Relaxed structures: Fm-3m TiN(100) on P-3m1 PtS2(0001)

6 cells of TiN(100) on 5 of PtS2(0001), with [01-1] along [1-100]; the film is strained by +2.9% and −1.0% in the plane and −0.2% along its normal. The learned potential PET-MAD placed the film on the substrate, for up to three pairs of terminations. DFT then relaxed up to 6 Å on each side of the interface, with the rest of the substrate held and the rest of the film rigid, and the same atoms of each slab alone.

The interface (36 N, 25 Pt, 50 S and 36 Ti atoms), relaxed in r2SCAN+rVV10:
147
Lattice="0 6.1594 0 -8.8903 -3.0797 0 0 0 50.4" pbc="T T F"
S -7.116 -2.06 7.236
S -5.338 1.02 7.236
S -1.782 1.02 7.236
S -3.56 4.1 7.236
S -0.004 4.1 7.236
Pt -7.116 -0.008 8.472
Pt -3.56 -0.008 8.472
Pt -5.338 3.072 8.472
Pt -1.782 3.072 8.472
Pt -0.004 6.152 8.472
S -5.338 -1.031 9.685
S -7.116 2.048 9.685
S -3.56 2.048 9.685
S -0.004 2.048 9.685
S -1.782 5.128 9.685
S -7.112 -2.053 12.319
S -5.334 1.027 12.319
S -1.778 1.027 12.319
S -3.556 4.106 12.319
S 0 4.106 12.319
Pt -7.112 0 13.544
Pt -3.556 0 13.544
Pt 0 0 13.544
Pt -5.334 3.08 13.544
Pt -1.778 3.08 13.544
S -5.334 -1.027 14.769
S -7.112 2.053 14.769
S -3.556 2.053 14.769
S 0 2.053 14.769
S -1.778 5.133 14.769
S -7.112 -2.053 17.412
S -5.334 1.027 17.412
S -1.778 1.027 17.412
S -3.556 4.106 17.412
S 0 4.106 17.412
Pt -7.112 0 18.637
Pt -3.556 0 18.637
Pt 0 0 18.637
Pt -5.334 3.08 18.637
Pt -1.778 3.08 18.637
S -5.334 -1.027 19.862
S -7.112 2.053 19.862
S -3.556 2.053 19.862
S 0 2.053 19.862
S -1.778 5.133 19.862
S -7.112 -2.053 22.506
S -5.334 1.027 22.506
S -1.778 1.027 22.506
S -3.556 4.106 22.506
S 0 4.106 22.506
Pt -7.112 0 23.731
Pt -3.556 0 23.731
Pt 0 0 23.731
Pt -5.334 3.08 23.731
Pt -1.778 3.08 23.731
S -5.334 -1.027 24.956
S -7.112 2.053 24.956
S -3.556 2.053 24.956
S 0 2.053 24.956
S -1.778 5.133 24.956
S -7.116 -1.978 27.61
S -8.875 1.045 27.596
S -5.339 1.049 27.591
S -1.787 1.063 27.577
S -3.548 4.144 27.575
Pt -3.559 0.034 28.813
Pt -0.01 0.027 28.812
Pt -5.331 3.11 28.808
Pt -1.78 3.116 28.811
Pt -7.113 0.045 28.87
S -5.25 -1.047 30.081
S -0.108 2.029 30.087
S -7.116 2.102 30.063
S -3.616 2.07 30.056
S -1.733 5.151 30.057
N -8.591 -2.589 32.643
Ti -4.214 -1.038 32.646
N -8.59 0.511 32.638
N -5.639 0.512 32.637
N -2.674 0.5 32.625
Ti -4.1 2.046 32.624
Ti -1.123 2.04 32.644
Ti -7.114 2.057 32.638
N -5.636 3.569 32.645
N -2.664 3.578 32.626
Ti -1.238 5.128 32.624
Ti -7.113 -1.029 32.708
Ti -8.606 -2.597 34.719
N -7.114 -1.033 34.683
N -4.155 -1.036 34.674
Ti -8.602 0.534 34.717
Ti -5.621 0.532 34.718
Ti -2.668 0.506 34.705
N -7.113 2.047 34.697
N -4.14 2.048 34.684
N -1.181 2.047 34.674
Ti -5.625 3.563 34.719
Ti -2.667 3.589 34.704
N -1.195 5.125 34.683
N -8.593 -2.568 36.829
Ti -7.113 -1.028 36.792
Ti -4.146 -1.025 36.791
N -8.598 0.505 36.828
N -5.632 0.506 36.828
N -2.667 0.508 36.824
Ti -7.112 2.045 36.798
Ti -4.151 2.042 36.797
Ti -1.19 2.044 36.791
N -5.63 3.591 36.829
N -2.669 3.587 36.824
Ti -1.185 5.13 36.797
Ti -8.595 -2.571 38.923
N -7.111 -1.032 38.896
N -4.148 -1.032 38.896
Ti -8.595 0.509 38.923
Ti -5.632 0.509 38.923
Ti -2.668 0.509 38.923
N -7.111 2.048 38.896
N -4.148 2.048 38.896
N -1.185 2.048 38.896
Ti -5.632 3.588 38.923
Ti -2.668 3.588 38.923
N -1.185 5.127 38.896
N -8.593 -2.573 41.017
Ti -7.113 -1.033 40.998
Ti -4.149 -1.033 40.998
N -8.593 0.507 41.017
N -5.63 0.507 41.017
N -2.666 0.507 41.017
Ti -7.113 2.047 40.998
Ti -4.149 2.047 40.998
Ti -1.186 2.047 40.998
N -5.63 3.587 41.017
N -2.666 3.587 41.017
Ti -1.186 5.126 40.998
Ti -8.593 -2.573 42.988
Ti -8.593 0.506 42.988
Ti -5.63 0.506 42.988
Ti -2.666 0.506 42.988
Ti -5.63 3.586 42.988
Ti -2.666 3.586 42.988
N -7.11 -1.031 43.159
N -4.146 -1.031 43.159
N -7.11 2.048 43.159
N -4.146 2.048 43.159
N -1.183 2.048 43.159
N -1.183 5.128 43.159

The strained slab of Fm-3m TiN(100) alone (36 N and 36 Ti atoms), relaxed in r2SCAN+rVV10:
72
Lattice="0 6.1594 0 -8.8903 -3.0797 0 0 0 24" pbc="T T F"
N -8.592 -2.553 6.71
N -8.591 0.526 6.71
N -5.629 0.526 6.71
N -2.665 0.527 6.71
N -5.628 3.606 6.71
N -2.665 3.606 6.71
Ti -7.11 -1.014 6.872
Ti -4.146 -1.014 6.872
Ti -7.11 2.066 6.872
Ti -4.147 2.066 6.872
Ti -1.183 2.066 6.872
Ti -1.183 5.146 6.872
N -7.11 -1.014 8.839
N -4.147 -1.013 8.839
N -7.11 2.066 8.84
N -4.146 2.067 8.84
N -1.183 2.067 8.839
N -1.184 5.146 8.84
Ti -8.592 -2.555 8.881
Ti -8.592 0.528 8.881
Ti -5.628 0.528 8.881
Ti -2.665 0.526 8.881
Ti -5.628 3.605 8.881
Ti -2.665 3.606 8.882
Ti -7.11 -1.013 10.933
Ti -4.146 -1.013 10.933
Ti -7.11 2.066 10.933
Ti -4.147 2.066 10.933
Ti -1.184 2.066 10.933
Ti -1.183 5.147 10.933
N -8.592 -2.553 10.979
N -8.592 0.526 10.979
N -5.629 0.526 10.979
N -2.665 0.527 10.979
N -5.628 3.607 10.979
N -2.665 3.606 10.979
N -7.109 -1.013 13.04
N -4.145 -1.013 13.04
N -7.109 2.066 13.04
N -4.145 2.066 13.04
N -1.182 2.066 13.04
N -1.182 5.146 13.04
Ti -8.593 -2.552 13.067
Ti -8.593 0.527 13.067
Ti -5.629 0.527 13.067
Ti -2.666 0.527 13.067
Ti -5.629 3.607 13.067
Ti -2.666 3.607 13.067
Ti -7.11 -1.014 15.142
Ti -4.147 -1.014 15.142
Ti -7.11 2.065 15.142
Ti -4.147 2.065 15.142
Ti -1.183 2.065 15.142
Ti -1.183 5.145 15.142
N -8.59 -2.554 15.162
N -8.59 0.526 15.162
N -5.627 0.526 15.162
N -2.663 0.526 15.162
N -5.627 3.606 15.162
N -2.663 3.606 15.162
Ti -8.59 -2.555 17.133
Ti -8.59 0.525 17.133
Ti -5.627 0.525 17.133
Ti -2.663 0.525 17.133
Ti -5.627 3.605 17.133
Ti -2.663 3.605 17.133
N -7.107 -1.013 17.304
N -4.144 -1.013 17.304
N -7.107 2.067 17.304
N -4.144 2.067 17.304
N -1.18 2.067 17.304
N -1.18 5.147 17.304
